Relaxed crystal structures

CsSc2S3 (P-3m1), relaxed in LDA:
{"group": "P-3m1", "cell": {"a": 3.698, "c": 10.746}, "sites": [["Cs", "1a", 0, 0, 0], ["S", "2d", "1/3", "2/3", 0.2342], ["Sc", "2d", "2/3", "1/3", 0.3616], ["S", "1b", 0, 0, 0.5]]}

K2Sc6Se6S3 (P-31m), relaxed in r2SCAN:
{"group": "P-31m", "cell": {"a": 6.61, "c": 10.862}, "sites": [["K", "2c", "1/3", "2/3", 0], ["Se", "6k", 0.3315, 0, 0.2207], ["Sc", "6k", 0.6662, 0, 0.3571], ["S", "1b", 0, 0, 0.5], ["S", "2d", "1/3", "2/3", 0.5]]}

K2Sc6Se6S3 (P2/m), relaxed in r2SCAN:
{"group": "P2/m", "cell": {"a": 6.677, "b": 3.852, "c": 30.392, "beta": 90.5}, "sites": [["Sc", "1a", 0, 0, 0], ["Sc", "1e", 0.5, 0.5, 0], ["Se", "2m", 0.3354, 0, 0.0504], ["Se", "2n", 0.8351, 0.5, 0.0504], ["K", "2m", 0.6718, 0, 0.1271], ["K", "2n", 0.1711, 0.5, 0.1267], ["Se", "2m", 0.0109, 0, 0.2035], ["Se", "2n", 0.5041, 0.5, 0.2037], ["Sc", "2m", 0.3447, 0, 0.2542], ["Sc", "2n", 0.8394, 0.5, 0.2531], ["Se", "2m", 0.6794, 0, 0.3043], ["Se", "2n", 0.1742, 0.5, 0.3059], ["Sc", "2m", 0.003, 0, 0.3588], ["S", "2m", 0.3231, 0, 0.4064], ["S", "2n", 0.841, 0.5, 0.4048], ["Sc", "2m", 0.6655, 0, 0.4494], ["Sc", "2n", 0.1743, 0.5, 0.4517], ["S", "1c", 0, 0, 0.5], ["S", "1h", 0.5, 0.5, 0.5]]}

K2Sc6Se6S3 (P63/mcm), relaxed in r2SCAN:
{"group": "P6_3/mcm", "cell": {"a": 6.608, "c": 21.743}, "sites": [["K", "4c", "1/3", "2/3", 0.25], ["Se", "12k", 0.3316, 0, 0.1396], ["Sc", "12k", 0.6662, 0, 0.0714], ["S", "2b", 0, 0, 0], ["S", "4d", "1/3", "2/3", 0]]}

K3Sc8S12 (P2/m), relaxed in r2SCAN:
{"group": "P2/m", "cell": {"a": 6.457, "b": 3.746, "c": 20.95, "beta": 89.83}, "sites": [["K", "1a", 0, 0, 0], ["S", "2m", 0.3347, 0, 0.1131], ["S", "2n", 0.836, 0.5, 0.1127], ["Sc", "2m", 0.6666, 0, 0.1757], ["Sc", "2n", 0.171, 0.5, 0.1758], ["S", "2m", 0.0004, 0, 0.2526], ["S", "2n", 0.5017, 0.5, 0.2525], ["Sc", "2m", 0.3338, 0, 0.3264], ["Sc", "2n", 0.8334, 0.5, 0.3267], ["S", "2m", 0.6669, 0, 0.3932], ["S", "2n", 0.167, 0.5, 0.3932], ["K", "1c", 0, 0, 0.5], ["K", "1h", 0.5, 0.5, 0.5]]}

Rb3Sc8S12 (P2/m), relaxed in r2SCAN:
{"group": "P2/m", "cell": {"a": 6.47, "b": 3.756, "c": 21.64, "beta": 89.8}, "sites": [["Rb", "1a", 0, 0, 0], ["S", "2m", 0.3354, 0, 0.1179], ["S", "2n", 0.836, 0.5, 0.1177], ["Sc", "2m", 0.6672, 0, 0.1784], ["Sc", "2n", 0.1711, 0.5, 0.1784], ["S", "2m", 0.0007, 0, 0.2526], ["S", "2n", 0.5018, 0.5, 0.2526], ["Sc", "2m", 0.3338, 0, 0.3242], ["Sc", "2n", 0.8336, 0.5, 0.3244], ["S", "2m", 0.667, 0, 0.3885], ["S", "2n", 0.1671, 0.5, 0.3885], ["Rb", "1c", 0, 0, 0.5], ["Rb", "1h", 0.5, 0.5, 0.5]]}

Cs3Sc8S12 (P2/m), relaxed in r2SCAN:
{"group": "P2/m", "cell": {"a": 6.489, "b": 3.772, "c": 22.411, "beta": 89.76}, "sites": [["Cs", "1a", 0, 0, 0], ["S", "2m", 0.3365, 0, 0.1228], ["S", "2n", 0.8366, 0.5, 0.1229], ["Sc", "2m", 0.6681, 0, 0.1812], ["Sc", "2n", 0.1719, 0.5, 0.181], ["S", "2m", 0.0014, 0, 0.2526], ["S", "2n", 0.5022, 0.5, 0.2526], ["Sc", "2m", 0.334, 0, 0.3219], ["Sc", "2n", 0.834, 0.5, 0.3221], ["S", "2m", 0.6673, 0, 0.3834], ["S", "2n", 0.1673, 0.5, 0.3834], ["Cs", "1c", 0, 0, 0.5], ["Cs", "1h", 0.5, 0.5, 0.5]]}

Rb3Sc8S12 (P-3m1), relaxed in r2SCAN:
{"group": "P-3m1", "cell": {"a": 7.478, "c": 10.803}, "sites": [["Rb", "3e", 0.5, 0, 0], ["S", "6i", 0.1665, 0.8335, 0.2286], ["S", "2d", "2/3", "1/3", 0.2284], ["Sc", "6i", 0.8344, 0.1656, 0.3544], ["Sc", "2d", "1/3", "2/3", 0.3533], ["S", "1b", 0, 0, 0.5], ["S", "3f", 0.5, 0, 0.5]]}

Rb3Sc8S12 (C2/m), relaxed in r2SCAN:
{"group": "C2/m", "cell": {"a": 6.503, "b": 11.264, "c": 13.761, "beta": 99.06}, "sites": [["Sc", "4g", 0, 0.3333, 0], ["S", "4i", 0.3738, 0, 0.1093], ["S", "8j", 0.3678, 0.3313, 0.1093], ["Sc", "4i", 0.7419, 0, 0.2191], ["Sc", "8j", 0.7386, 0.3344, 0.2191], ["S", "4i", 0.1077, 0, 0.3234], ["S", "8j", 0.1073, 0.3334, 0.3218], ["Rb", "2d", 0, 0.5, 0.5], ["Rb", "4h", 0, 0.1674, 0.5]]}
